Relaxed point defects in HfTi3N4 (Cmmm)

Each is one defect in a periodic cell, named by the atoms that it adds and removes. Nearby atoms may have rearranged, and its site needn't be the most stable one. Unless it was free, the lattice is the bulk crystal's, which may come from another functional.

B in place of one N atom (BHf12N47Ti36), relaxed in PBEsol:
96
Lattice="6.0598 -8.5747 0 6.0598 8.5747 0 -6.0598 0 9.1172" pbc="T T T"
B 6.063 -6.378 0.001
Hf 3.035 -4.287 0.001
Ti 6.062 -4.247 0.001
N 6.063 -2.156 0.001
N 3.032 -2.106 0.001
N 9.093 -2.106 0.001
Ti 3.036 -0.003 0.001
Hf 6.062 0.014 0.001
Ti 9.089 -0.004 0.001
N 3.046 2.108 0.001
N 9.079 2.108 0.001
N 6.062 2.184 0.001
Hf 3.03 4.288 0.001
Ti 6.062 4.274 0.001
N 6.062 6.371 0.001
Hf 6.062 8.542 0.001
Ti 4.545 -6.43 1.524
N 4.593 -4.274 1.527
N 7.532 -4.274 1.527
Ti 1.52 -2.148 1.521
Ti 4.543 -2.137 1.521
Ti 7.581 -2.136 1.521
N 1.575 -0.009 1.526
N 4.497 0.004 1.522
N 7.628 0.004 1.522
N 10.549 -0.009 1.526
Ti 1.52 2.144 1.524
Ti 4.552 2.145 1.526
Ti 7.574 2.145 1.524
N 4.598 4.286 1.521
N 7.527 4.285 1.521
Ti 4.546 6.427 1.521
Hf 3.03 -4.287 3.043
Ti 6.063 -4.28 3.045
N 0.003 -2.18 3.039
N 6.062 -2.178 3.04
N 3.033 -2.105 3.041
Hf 0.003 0 3.037
Ti 3.037 0.002 3.044
Hf 6.062 0 3.042
Ti 9.088 0.002 3.044
N 0.003 2.182 3.043
N 6.063 2.181 3.044
Hf 3.035 4.288 3.042
Ti 6.062 4.289 3.042
N 3.032 6.469 3.041
N 3.022 -6.466 3.052
N 3.043 2.108 3.052
N 1.466 -4.287 4.561
N 4.599 -4.287 4.558
Ti -1.512 -2.142 4.558
Ti 1.517 -2.142 4.558
Ti 4.548 -2.142 4.561
N -1.563 0.002 4.557
N 1.568 0.002 4.557
N 4.497 0.002 4.562
N 7.628 0.002 4.562
Ti -1.502 2.144 4.554
Ti 1.508 2.144 4.554
Ti 4.557 2.144 4.565
Ti 7.567 2.144 4.564
N 1.466 4.288 4.558
N 4.599 4.288 4.562
Ti 1.517 6.433 4.561
N 3.043 -6.466 6.067
Ti 0.003 -4.28 6.074
Hf 3.035 -4.287 6.077
N 0.003 -2.178 6.079
N 6.063 -2.18 6.08
N 3.032 -2.106 6.078
Ti -3.023 0.002 6.075
Hf 0.003 0 6.077
Ti 3.028 0.002 6.075
Hf 6.062 -0.001 6.082
N 3.022 2.108 6.067
N 0.003 2.181 6.076
N 6.063 2.182 6.076
Ti 0.002 4.289 6.077
Hf 3.03 4.288 6.077
N 3.033 6.469 6.078
Ti 1.519 -6.43 7.595
N -1.467 -4.274 7.592
N 1.472 -4.274 7.592
Ti -1.516 -2.137 7.598
Ti 1.522 -2.136 7.598
Ti 4.546 -2.148 7.598
N -4.484 -0.009 7.593
N -1.563 0.004 7.597
N 1.568 0.004 7.597
N 4.49 -0.009 7.593
Ti -1.508 2.146 7.594
Ti 1.514 2.145 7.595
Ti 4.545 2.145 7.595
N -1.462 4.286 7.598
N 1.467 4.285 7.598
Ti 1.52 6.427 7.598
